Relaxed structures from a DFT study of Mg in place of Al at the 180° domain wall on (10-10) in wurtzite AlN

They can include metastable forms and reference structures, such as a clean host or a free molecule. Learned potentials proposed many of the starting structures, and made any amorphous part.

The defect with the wall at one place (Al215MgN216, charge -1), relaxed in r2SCAN+rVV10:
432
Lattice="14.9181 0 0 0 12.4148 0 -0.0006 1.5534 24.2525" pbc="T T T"
N 2.711 2.243 0.938
Al 4.631 2.243 0.945
N 7.684 2.243 0.938
Al 9.604 2.243 0.945
N 12.656 2.243 0.939
Al 14.576 2.243 0.946
N 2.712 5.347 0.937
Al 4.631 5.346 0.944
N 7.684 5.346 0.937
Al 9.604 5.347 0.944
N 12.656 5.346 0.937
Al 14.576 5.347 0.944
N 2.711 8.45 0.938
Al 4.631 8.45 0.945
N 7.684 8.45 0.937
Al 9.604 8.45 0.945
N 12.656 8.45 0.938
Al 14.576 8.45 0.945
N 2.711 11.554 0.938
Al 4.631 11.554 0.945
N 7.684 11.554 0.938
Al 9.604 11.554 0.945
N 12.656 11.554 0.938
Al 14.576 11.554 0.946
N 0.241 0.691 1.811
Al 2.129 0.691 1.802
N 5.215 0.691 1.811
Al 7.102 0.691 1.802
N 10.187 0.691 1.812
Al 12.075 0.691 1.803
N 0.241 3.796 1.809
Al 2.129 3.795 1.801
N 5.215 3.795 1.81
Al 7.102 3.795 1.801
N 10.187 3.795 1.811
Al 12.074 3.795 1.802
N 0.241 6.898 1.809
Al 2.129 6.898 1.8
N 5.215 6.898 1.81
Al 7.102 6.898 1.801
N 10.187 6.898 1.811
Al 12.074 6.898 1.802
N 0.241 10.002 1.811
Al 2.129 10.002 1.802
N 5.215 10.002 1.811
Al 7.102 10.002 1.801
N 10.187 10.002 1.811
Al 12.075 10.002 1.803
N 2.72 0.691 3.598
Al 4.617 0.691 3.609
N 7.695 0.691 3.599
Al 9.591 0.691 3.61
N 12.666 0.691 3.6
Al 14.563 0.691 3.61
N 2.721 3.796 3.597
Al 4.617 3.795 3.608
N 7.694 3.796 3.598
Al 9.59 3.795 3.609
N 12.665 3.795 3.599
Al 14.562 3.796 3.606
N 2.721 6.897 3.597
Al 4.617 6.898 3.608
N 7.694 6.898 3.598
Al 9.59 6.898 3.609
N 12.665 6.898 3.599
Al 14.562 6.897 3.606
N 2.72 10.002 3.598
Al 4.617 10.002 3.609
N 7.695 10.002 3.599
Al 9.591 10.002 3.61
N 12.666 10.002 3.6
Al 14.563 10.002 3.61
N 0.234 2.247 4.487
Al 2.131 2.244 4.489
N 5.209 2.244 4.492
Al 7.104 2.244 4.489
N 10.18 2.244 4.495
Al 12.076 2.243 4.492
N 0.234 5.347 4.493
Al 2.13 5.347 4.49
N 5.208 5.347 4.494
Al 7.104 5.347 4.49
N 10.18 5.347 4.496
Al 12.076 5.347 4.492
N 0.234 8.446 4.487
Al 2.131 8.449 4.489
N 5.209 8.45 4.492
Al 7.104 8.45 4.489
N 10.18 8.45 4.495
Al 12.076 8.45 4.492
N 0.233 11.554 4.493
Al 2.129 11.554 4.491
N 5.208 11.554 4.492
Al 7.104 11.554 4.489
N 10.181 11.554 4.495
Al 12.079 11.554 4.496
N 2.733 2.247 6.277
Al 4.618 2.244 6.295
N 7.701 2.246 6.282
Al 9.588 2.244 6.298
N 12.672 2.244 6.283
Al 14.563 2.246 6.291
N 2.729 5.347 6.281
Al 4.615 5.347 6.297
N 7.701 5.347 6.283
Al 9.59 5.347 6.299
N 12.673 5.347 6.284
Al 14.562 5.347 6.297
N 2.733 8.446 6.277
Al 4.618 8.449 6.295
N 7.701 8.448 6.282
Al 9.588 8.45 6.298
N 12.672 8.45 6.283
Al 14.563 8.447 6.291
N 2.734 11.554 6.278
Al 4.619 11.554 6.297
N 7.7 11.554 6.281
Al 9.587 11.554 6.297
N 12.673 11.554 6.29
Al 14.565 11.554 6.305
N 0.238 0.704 7.131
Al 2.15 0.693 7.149
N 0.238 9.99 7.132
Al 2.15 10 7.149
N 5.203 0.694 7.152
Al 7.121 0.692 7.153
N 10.163 0.691 7.155
Al 12.086 0.693 7.161
N 0.227 3.796 7.154
Al 2.146 3.794 7.153
N 5.199 3.796 7.156
Al 7.117 3.796 7.155
N 10.17 3.795 7.159
Al 12.092 3.795 7.157
N 0.227 6.897 7.154
Al 2.146 6.899 7.153
N 5.199 6.898 7.156
Al 7.117 6.898 7.155
N 10.17 6.898 7.159
Al 12.092 6.899 7.157
N 5.203 10 7.152
Al 7.121 10.002 7.153
N 10.163 10.002 7.155
Al 12.086 10.001 7.161
Al 0.321 0.685 9.021
N 2.251 0.693 9.02
Al 5.298 0.693 9.034
N 7.219 0.695 9.027
Al 10.258 0.692 9.041
N 12.164 0.701 9.033
Al 0.324 3.791 9.039
N 2.246 3.795 9.028
Al 5.293 3.795 9.038
N 7.213 3.797 9.03
Al 10.27 3.795 9.042
N 12.188 3.797 9.031
Al 0.324 6.902 9.039
N 2.246 6.899 9.027
Al 5.293 6.899 9.038
N 7.213 6.897 9.03
Al 10.27 6.899 9.042
N 12.188 6.897 9.031
Al 0.321 10.009 9.021
N 2.251 10.001 9.02
Al 5.298 10.001 9.034
N 7.219 9.999 9.027
Al 10.258 10.001 9.041
N 12.164 9.993 9.033
N 14.616 11.554 9.763
Al 2.821 2.238 9.898
N 4.715 2.244 9.905
Al 7.793 2.246 9.896
N 9.676 2.248 9.905
Al 12.769 2.24 9.9
N 14.658 2.244 9.901
Al 2.823 5.347 9.895
N 4.712 5.347 9.905
Al 7.795 5.347 9.897
N 9.683 5.347 9.906
Al 12.772 5.347 9.898
N 14.66 5.347 9.9
N 4.715 8.45 9.905
Al 7.793 8.448 9.896
N 9.676 8.446 9.905
N 14.658 8.45 9.901
Al 2.821 8.456 9.898
Al 12.769 8.454 9.9
Al 2.833 11.554 9.9
N 4.732 11.554 9.885
Al 7.786 11.554 9.902
N 9.675 11.554 9.909
Al 12.777 11.554 9.879
Al 0.332 2.247 11.713
N 2.237 2.248 11.693
Al 5.311 2.246 11.703
N 7.206 2.247 11.694
Al 10.277 2.243 11.701
N 12.162 2.252 11.692
Al 0.341 5.347 11.698
N 2.238 5.347 11.692
Al 5.307 5.347 11.701
N 7.203 5.347 11.694
Al 10.283 5.347 11.702
N 12.175 5.347 11.694
Al 0.332 8.447 11.713
N 2.237 8.446 11.693
Al 5.311 8.448 11.703
N 7.206 8.447 11.694
N 12.162 8.443 11.692
Al 10.277 8.451 11.701
Mg 0.321 11.554 11.694
N 2.367 11.554 11.691
Al 5.275 11.555 11.701
N 7.188 11.554 11.696
Al 10.295 11.555 11.701
N 12.189 11.555 11.695
Al 2.818 3.793 12.588
N 4.719 3.799 12.594
Al 7.79 3.796 12.59
N 9.686 3.797 12.594
Al 12.769 3.794 12.587
N 14.665 3.815 12.591
Al 2.818 6.901 12.588
N 4.719 6.896 12.594
Al 7.79 6.898 12.59
N 9.686 6.897 12.594
Al 12.769 6.9 12.587
N 14.665 6.879 12.591
Al 2.826 10.009 12.586
N 4.736 9.986 12.602
Al 7.783 10.007 12.588
N 9.683 10.004 12.592
Al 12.777 9.99 12.597
Al 2.826 13.1 12.585
N 4.736 13.123 12.602
Al 7.783 13.102 12.588
N 9.683 13.105 12.592
Al 12.777 13.119 12.597
N 14.625 9.892 12.657
N 14.625 13.217 12.657
Al 0.331 3.794 14.383
N 2.232 3.796 14.385
Al 5.304 3.796 14.385
N 7.202 3.796 14.386
Al 10.282 3.795 14.383
N 12.178 3.795 14.385
Al 0.331 6.901 14.383
N 2.232 6.898 14.385
Al 5.304 6.899 14.385
N 7.202 6.898 14.386
Al 10.282 6.9 14.383
N 12.178 6.899 14.385
Al 0.329 9.989 14.384
N 2.236 9.999 14.39
Al 5.308 10 14.386
N 7.206 10.002 14.389
Al 10.274 10.004 14.384
N 12.162 10.002 14.395
Al 0.329 13.12 14.384
N 2.236 13.11 14.39
Al 5.308 13.109 14.386
N 7.206 13.108 14.389
Al 10.274 13.106 14.384
N 12.162 13.107 14.395
Al 2.818 2.242 15.279
N 4.719 2.247 15.286
Al 7.792 2.244 15.279
N 9.687 2.246 15.283
Al 12.77 2.241 15.279
N 14.665 2.256 15.307
Al 2.817 5.347 15.278
N 4.717 5.347 15.284
Al 7.793 5.347 15.278
N 9.691 5.347 15.282
Al 12.769 5.347 15.277
N 14.665 5.347 15.286
N 4.719 8.448 15.286
N 9.687 8.448 15.283
N 14.665 8.438 15.307
Al 2.818 8.452 15.279
Al 7.792 8.45 15.279
Al 12.77 8.454 15.279
Al 2.816 11.555 15.273
N 4.72 11.555 15.283
Al 7.79 11.555 15.28
N 9.684 11.555 15.284
Al 12.766 11.555 15.274
N 14.664 11.555 15.286
Al 0.336 2.247 17.081
N 2.235 2.246 17.079
Al 5.306 2.245 17.073
N 7.204 2.244 17.075
Al 10.281 2.244 17.07
N 12.176 2.245 17.077
Al 0.334 5.347 17.073
N 2.233 5.347 17.076
Al 5.307 5.348 17.071
N 7.205 5.347 17.074
Al 10.281 5.347 17.07
N 12.179 5.347 17.074
Al 0.336 8.447 17.081
N 2.235 8.449 17.079
N 12.176 8.45 17.077
Al 5.306 8.45 17.073
N 7.204 8.45 17.075
Al 10.281 8.451 17.07
Al 0.334 11.555 17.069
N 2.234 11.555 17.076
Al 5.305 11.555 17.071
N 7.203 11.555 17.076
Al 10.281 11.555 17.069
N 12.177 11.555 17.076
Al 2.822 3.796 17.968
N 4.72 3.797 17.973
Al 7.794 3.796 17.966
N 9.692 3.796 17.97
Al 12.769 3.796 17.966
N 14.666 3.799 17.979
Al 2.822 6.899 17.968
N 4.72 6.898 17.973
Al 7.795 6.899 17.966
N 9.692 6.899 17.97
Al 12.769 6.899 17.966
N 14.666 6.896 17.979
Al 2.821 10.004 17.966
N 4.719 10.003 17.971
Al 7.794 10.003 17.965
N 9.691 10.003 17.97
Al 12.768 10.003 17.965
N 14.666 10.003 17.975
Al 2.821 13.106 17.966
N 4.719 13.107 17.971
Al 7.794 13.107 17.965
N 9.691 13.107 17.97
Al 12.768 13.107 17.965
N 14.666 13.107 17.975
Al 0.335 3.797 19.765
N 2.234 3.796 19.765
Al 5.307 3.796 19.762
N 7.206 3.796 19.762
Al 10.28 3.796 19.76
N 12.179 3.796 19.763
Al 0.335 6.898 19.765
N 2.234 6.899 19.764
Al 5.307 6.899 19.762
N 7.206 6.899 19.762
Al 10.28 6.899 19.76
N 12.179 6.899 19.763
Al 0.335 10.004 19.762
N 2.234 10.003 19.763
Al 5.307 10.003 19.761
N 7.206 10.003 19.762
Al 10.28 10.003 19.759
N 12.179 10.003 19.762
Al 0.335 13.106 19.763
N 2.234 13.107 19.763
Al 5.307 13.107 19.761
N 7.206 13.107 19.762
Al 10.28 13.107 19.759
N 12.179 13.107 19.762
Al 7.798 2.244 20.649
Al 12.771 2.244 20.65
Al 7.798 5.348 20.65
Al 2.825 8.452 20.65
Al 7.798 8.451 20.649
Al 12.771 8.451 20.649
Al 2.825 11.555 20.65
Al 7.798 11.555 20.649
Al 12.771 11.555 20.649
Al 2.825 2.244 20.65
N 4.721 2.244 20.658
N 9.693 2.244 20.657
N 14.666 2.244 20.66
Al 2.826 5.348 20.652
N 4.721 5.348 20.659
N 9.693 5.348 20.657
Al 12.771 5.348 20.651
N 14.666 5.348 20.663
N 4.721 8.451 20.658
N 9.693 8.451 20.657
N 14.666 8.452 20.66
N 4.721 11.555 20.658
N 9.693 11.555 20.657
N 14.666 11.555 20.66
N 2.227 2.244 22.446
N 7.2 2.244 22.445
N 12.172 2.244 22.445
N 2.227 5.348 22.447
N 7.2 5.348 22.445
N 12.172 5.348 22.446
N 2.227 8.452 22.446
N 7.2 8.452 22.445
N 12.172 8.452 22.445
N 2.227 11.555 22.446
N 7.2 11.555 22.445
N 12.172 11.555 22.445
Al 0.339 2.244 22.456
Al 5.312 2.244 22.455
Al 10.284 2.244 22.454
Al 0.339 5.348 22.457
Al 5.312 5.348 22.455
Al 10.284 5.348 22.454
Al 0.339 8.452 22.456
Al 5.312 8.452 22.455
Al 10.284 8.452 22.454
Al 0.339 11.555 22.456
Al 5.311 11.555 22.455
Al 10.284 11.555 22.454
Al 2.81 3.796 23.313
N 4.73 3.796 23.319
Al 7.783 3.796 23.312
N 9.703 3.796 23.319
Al 12.755 3.796 23.313
N 14.675 3.796 23.32
Al 2.811 6.9 23.312
N 4.73 6.9 23.319
Al 7.783 6.9 23.312
N 9.703 6.9 23.318
Al 12.755 6.9 23.312
N 14.675 6.9 23.319
Al 2.81 10.003 23.312
N 4.73 10.003 23.319
Al 7.783 10.004 23.312
N 9.703 10.004 23.318
Al 12.755 10.004 23.312
N 14.675 10.003 23.32
Al 2.81 13.107 23.313
N 4.73 13.107 23.319
Al 7.783 13.107 23.312
N 9.703 13.107 23.319
Al 12.755 13.107 23.313
N 14.675 13.107 23.32

The defect with the wall at one place (Al215MgN216, charge -1), relaxed in r2SCAN+rVV10:
432
Lattice="14.9181 0 0 0 12.4148 0 -0.0006 1.5534 24.2525" pbc="T T T"
N 2.711 2.243 0.937
Al 4.631 2.243 0.945
N 7.683 2.242 0.938
Al 9.603 2.243 0.945
N 12.655 2.243 0.938
Al 14.575 2.243 0.944
N 2.711 5.346 0.936
Al 4.631 5.346 0.945
N 7.683 5.346 0.938
Al 9.603 5.346 0.945
N 12.655 5.346 0.936
Al 14.575 5.347 0.942
N 12.655 8.45 0.937
Al 14.575 8.45 0.944
N 2.711 8.45 0.937
Al 4.63 8.45 0.945
N 7.683 8.45 0.938
Al 9.603 8.45 0.945
N 2.711 11.554 0.937
Al 4.63 11.554 0.945
N 7.683 11.554 0.938
Al 9.603 11.554 0.945
N 12.655 11.554 0.938
Al 14.575 11.554 0.944
N 0.241 0.691 1.809
Al 2.129 0.691 1.802
N 5.214 0.691 1.812
Al 7.102 0.691 1.803
N 10.186 0.691 1.812
Al 12.074 0.691 1.802
N 0.241 3.796 1.807
Al 2.129 3.795 1.801
N 5.214 3.795 1.812
Al 7.102 3.794 1.803
N 10.185 3.795 1.812
Al 12.073 3.795 1.801
N 0.241 6.897 1.807
Al 2.129 6.898 1.801
N 5.214 6.898 1.812
Al 7.102 6.898 1.803
N 10.185 6.898 1.812
Al 12.073 6.898 1.801
N 0.241 10.002 1.809
Al 2.129 10.002 1.802
N 5.214 10.002 1.812
Al 7.102 10.002 1.803
N 10.186 10.002 1.812
Al 12.074 10.002 1.802
N 2.72 0.692 3.597
Al 4.615 0.691 3.609
N 7.693 0.691 3.6
Al 9.588 0.691 3.608
N 12.665 0.692 3.598
Al 14.561 0.692 3.606
N 2.72 3.796 3.596
Al 4.615 3.795 3.608
N 7.692 3.795 3.6
Al 9.587 3.795 3.608
N 12.664 3.796 3.597
Al 14.559 3.797 3.602
N 2.72 6.897 3.596
Al 4.615 6.898 3.608
N 7.692 6.898 3.6
Al 9.587 6.899 3.608
N 12.664 6.897 3.597
Al 14.559 6.896 3.602
N 2.72 10.002 3.597
Al 4.615 10.002 3.609
N 7.693 10.002 3.6
Al 9.588 10.003 3.608
N 12.665 10.002 3.598
Al 14.561 10.001 3.606
N 0.233 2.248 4.484
Al 2.132 2.244 4.492
N 5.208 2.243 4.494
Al 7.106 2.242 4.497
N 10.178 2.243 4.495
Al 12.077 2.244 4.494
N 0.233 5.347 4.492
Al 2.132 5.347 4.494
N 5.207 5.347 4.495
Al 7.105 5.347 4.496
N 10.178 5.347 4.495
Al 12.077 5.347 4.495
N 0.233 8.445 4.484
Al 2.132 8.449 4.492
N 5.208 8.45 4.494
Al 12.077 8.45 4.494
Al 7.106 8.451 4.497
N 10.178 8.45 4.495
N 0.233 11.554 4.487
Al 2.131 11.554 4.494
N 5.207 11.554 4.495
Al 7.105 11.554 4.497
N 10.18 11.554 4.495
Al 12.08 11.554 4.496
N 2.722 2.246 6.28
Al 4.619 2.243 6.292
N 7.695 2.243 6.288
Al 9.594 2.242 6.294
N 12.662 2.247 6.283
Al 14.562 2.251 6.28
N 2.72 5.347 6.284
Al 4.618 5.347 6.293
N 7.693 5.347 6.287
Al 9.592 5.347 6.293
N 12.664 5.347 6.285
Al 14.564 5.347 6.29
N 2.722 8.447 6.28
N 12.662 8.447 6.283
Al 14.562 8.443 6.28
Al 4.619 8.451 6.292
N 7.695 8.45 6.288
Al 9.594 8.451 6.294
N 2.72 11.554 6.283
Al 4.618 11.554 6.294
N 7.696 11.554 6.287
Al 9.595 11.554 6.293
N 12.666 11.554 6.286
Al 14.569 11.554 6.29
N 0.233 0.708 7.15
N 0.233 9.986 7.15
Al 2.125 0.694 7.176
N 5.211 0.692 7.179
Al 7.105 0.69 7.183
N 10.181 0.691 7.183
Al 12.079 0.692 7.182
N 0.233 3.797 7.178
Al 2.129 3.794 7.178
N 5.208 3.795 7.182
Al 7.102 3.794 7.18
N 10.179 3.796 7.183
Al 12.075 3.795 7.181
N 0.233 6.896 7.178
Al 2.129 6.9 7.178
N 5.208 6.898 7.182
Al 7.102 6.899 7.181
N 10.179 6.898 7.183
Al 12.075 6.898 7.181
Al 2.125 10 7.177
N 5.211 10.001 7.179
Al 7.105 10.004 7.183
N 10.181 10.003 7.183
Al 12.079 10.002 7.182
N 2.734 0.701 8.957
Al 4.612 0.692 8.982
N 7.706 0.689 8.974
Al 9.595 0.687 8.989
N 12.674 0.698 8.969
Al 14.573 0.689 8.962
N 2.729 3.795 8.968
Al 4.615 3.793 8.985
N 7.7 3.796 8.971
Al 9.588 3.795 8.985
N 12.671 3.797 8.972
Al 14.562 3.793 8.984
N 2.729 6.898 8.968
Al 4.615 6.901 8.985
N 7.701 6.898 8.971
Al 9.588 6.899 8.985
N 12.671 6.897 8.972
Al 14.562 6.901 8.984
N 2.734 9.993 8.957
Al 4.612 10.002 8.982
N 7.706 10.005 8.974
Al 9.595 10.007 8.989
N 12.674 9.996 8.969
Al 14.573 10.005 8.962
N 0.255 11.554 9.712
N 0.224 2.246 9.843
Al 2.141 2.238 9.84
N 5.204 2.244 9.845
Al 7.121 2.241 9.843
N 10.165 2.244 9.845
Al 12.091 2.243 9.847
N 0.227 5.347 9.841
Al 2.147 5.347 9.838
N 5.198 5.347 9.845
Al 7.117 5.347 9.842
N 10.167 5.347 9.848
Al 12.089 5.347 9.846
N 0.224 8.448 9.843
N 10.165 8.45 9.845
Al 2.141 8.456 9.84
N 5.204 8.45 9.845
Al 7.121 8.453 9.843
Al 12.091 8.451 9.847
Al 2.131 11.554 9.836
N 5.204 11.554 9.833
Al 7.111 11.554 9.849
N 10.186 11.554 9.852
Al 12.118 11.554 9.851
Al 5.297 2.245 11.727
N 7.22 2.246 11.72
Al 10.261 2.243 11.727
Al 0.322 2.252 11.736
N 2.25 2.25 11.714
N 12.168 2.253 11.722
Al 0.33 5.347 11.723
N 2.252 5.347 11.715
Al 5.294 5.347 11.725
N 7.214 5.347 11.72
Al 10.267 5.347 11.729
N 12.182 5.347 11.722
Al 0.322 8.443 11.736
N 2.25 8.444 11.714
Al 5.297 8.449 11.727
N 7.22 8.449 11.72
N 12.168 8.442 11.722
Al 10.261 8.451 11.727
Mg 0.259 11.555 11.725
N 2.376 11.555 11.674
Al 5.244 11.554 11.718
N 7.193 11.555 11.723
Al 10.287 11.554 11.732
N 12.208 11.555 11.734
Al 2.825 3.793 12.581
N 4.715 3.798 12.596
Al 7.795 3.796 12.585
N 9.68 3.797 12.598
Al 12.774 3.795 12.583
N 14.659 3.816 12.594
Al 2.825 6.901 12.581
N 4.715 6.896 12.596
Al 7.795 6.898 12.585
N 9.68 6.897 12.598
Al 12.774 6.899 12.583
N 14.659 6.878 12.594
Al 2.824 10.012 12.568
N 4.724 9.986 12.605
Al 7.787 10.009 12.583
N 9.678 10.006 12.596
Al 12.781 9.982 12.602
Al 2.824 13.097 12.568
N 4.724 13.123 12.605
Al 7.787 13.1 12.582
N 9.678 13.103 12.596
Al 12.781 13.127 12.602
N 14.62 0.81 12.668
N 14.62 9.884 12.668
Al 0.334 3.794 14.388
N 2.233 3.796 14.384
Al 5.307 3.795 14.389
N 7.203 3.797 14.386
Al 10.285 3.794 14.389
N 12.179 3.795 14.386
Al 0.334 6.901 14.388
N 2.233 6.899 14.384
Al 5.307 6.899 14.389
N 7.203 6.898 14.386
Al 10.285 6.9 14.389
N 12.18 6.899 14.387
Al 0.334 9.988 14.39
N 2.237 10.002 14.384
Al 5.309 10.001 14.389
N 7.206 10.002 14.389
Al 10.276 10.003 14.392
N 12.161 10.001 14.401
Al 0.333 13.122 14.39
N 2.237 13.108 14.384
Al 5.309 13.109 14.389
N 7.206 13.108 14.389
Al 10.276 13.106 14.392
N 12.161 13.108 14.401
Al 2.818 2.241 15.274
N 4.719 2.246 15.286
Al 7.79 2.244 15.278
N 9.687 2.247 15.284
Al 12.77 2.242 15.281
N 14.666 2.257 15.309
Al 2.817 5.347 15.275
N 4.717 5.347 15.283
Al 7.793 5.347 15.277
N 9.692 5.347 15.282
Al 12.769 5.347 15.277
N 14.666 5.347 15.287
N 4.719 8.448 15.286
N 9.687 8.448 15.284
N 14.666 8.437 15.309
Al 2.818 8.454 15.274
Al 7.79 8.45 15.278
Al 12.77 8.453 15.281
Al 2.816 11.555 15.269
N 4.72 11.555 15.283
Al 7.788 11.555 15.279
N 9.683 11.555 15.286
Al 12.765 11.555 15.276
N 14.664 11.555 15.287
Al 0.338 2.248 17.082
N 2.236 2.245 17.077
Al 5.306 2.244 17.073
N 7.204 2.244 17.076
Al 10.281 2.244 17.072
N 12.176 2.245 17.079
Al 0.335 5.347 17.074
N 2.234 5.347 17.075
Al 5.307 5.347 17.072
N 7.205 5.347 17.074
Al 10.282 5.347 17.072
N 12.179 5.347 17.075
Al 0.338 8.447 17.082
N 2.236 8.45 17.077
N 12.176 8.449 17.079
Al 5.306 8.451 17.073
N 7.204 8.45 17.076
Al 10.281 8.451 17.072
Al 0.335 11.555 17.07
N 2.234 11.555 17.074
Al 5.305 11.555 17.071
N 7.203 11.555 17.077
Al 10.281 11.555 17.072
N 12.177 11.555 17.078
Al 2.822 3.796 17.966
N 4.72 3.797 17.972
Al 7.794 3.796 17.966
N 9.691 3.796 17.971
Al 12.769 3.796 17.968
N 14.666 3.799 17.98
Al 2.822 6.899 17.966
N 4.72 6.898 17.972
Al 7.794 6.899 17.966
N 9.691 6.899 17.971
Al 12.769 6.899 17.968
N 14.666 6.896 17.98
Al 2.821 10.004 17.964
N 4.72 10.003 17.971
Al 7.793 10.003 17.965
N 9.691 10.003 17.971
Al 12.768 10.003 17.966
N 14.666 10.003 17.975
Al 2.821 13.106 17.965
N 4.72 13.107 17.971
Al 7.793 13.107 17.966
N 9.691 13.107 17.971
Al 12.768 13.107 17.966
N 14.666 13.107 17.976
Al 0.335 3.797 19.766
N 2.235 3.796 19.764
Al 5.307 3.796 19.762
N 7.206 3.796 19.762
Al 10.28 3.796 19.761
N 12.178 3.796 19.764
Al 0.335 6.898 19.766
N 2.235 6.899 19.764
Al 5.307 6.899 19.762
N 7.206 6.899 19.762
Al 10.28 6.899 19.761
N 12.178 6.899 19.764
Al 0.335 10.004 19.762
N 2.234 10.003 19.762
Al 5.307 10.003 19.761
N 7.206 10.003 19.762
Al 10.28 10.003 19.76
N 12.178 10.003 19.763
Al 0.335 13.106 19.763
N 2.234 13.107 19.763
Al 5.307 13.107 19.761
N 7.206 13.107 19.762
Al 10.28 13.107 19.76
N 12.178 13.107 19.763
Al 2.825 2.244 20.65
Al 7.797 2.244 20.65
Al 12.771 2.244 20.65
Al 7.798 5.348 20.65
Al 2.825 8.452 20.649
Al 7.798 8.451 20.649
Al 12.771 8.451 20.649
Al 2.825 11.555 20.649
Al 7.797 11.555 20.649
Al 12.77 11.555 20.649
N 4.721 2.244 20.658
N 9.692 2.244 20.657
N 14.666 2.244 20.66
Al 2.826 5.348 20.651
N 4.721 5.348 20.659
N 9.692 5.348 20.658
Al 12.771 5.347 20.651
N 14.666 5.348 20.663
N 4.721 8.451 20.658
N 9.692 8.451 20.657
N 14.666 8.451 20.659
N 4.72 11.555 20.658
N 9.692 11.555 20.657
N 14.666 11.555 20.66
N 2.227 2.244 22.445
N 7.199 2.244 22.445
N 12.171 2.244 22.445
N 2.227 5.348 22.446
N 7.199 5.348 22.445
N 12.171 5.348 22.446
N 2.227 8.452 22.445
N 7.199 8.451 22.445
N 12.171 8.452 22.445
N 2.227 11.555 22.445
N 7.199 11.555 22.445
N 12.171 11.555 22.445
Al 0.339 2.244 22.456
Al 5.311 2.244 22.455
Al 10.283 2.244 22.454
Al 0.339 5.348 22.457
Al 5.311 5.348 22.455
Al 10.283 5.348 22.455
Al 0.339 8.452 22.455
Al 5.311 8.452 22.455
Al 10.283 8.452 22.454
Al 0.338 11.555 22.455
Al 5.311 11.555 22.455
Al 10.283 11.555 22.454
Al 2.81 3.796 23.313
N 4.73 3.796 23.319
Al 7.782 3.796 23.313
N 9.702 3.796 23.319
Al 12.755 3.796 23.312
N 14.674 3.796 23.319
Al 2.81 6.9 23.312
N 4.73 6.9 23.319
Al 7.782 6.9 23.313
N 9.702 6.9 23.319
Al 12.754 6.9 23.311
N 14.674 6.9 23.318
Al 2.81 10.003 23.312
N 4.73 10.003 23.319
Al 7.782 10.004 23.313
N 9.702 10.003 23.319
Al 12.755 10.003 23.312
N 14.674 10.003 23.319
Al 2.81 13.107 23.313
N 4.73 13.107 23.319
Al 7.782 13.107 23.313
N 9.702 13.107 23.319
Al 12.755 13.107 23.312
N 14.674 13.107 23.319
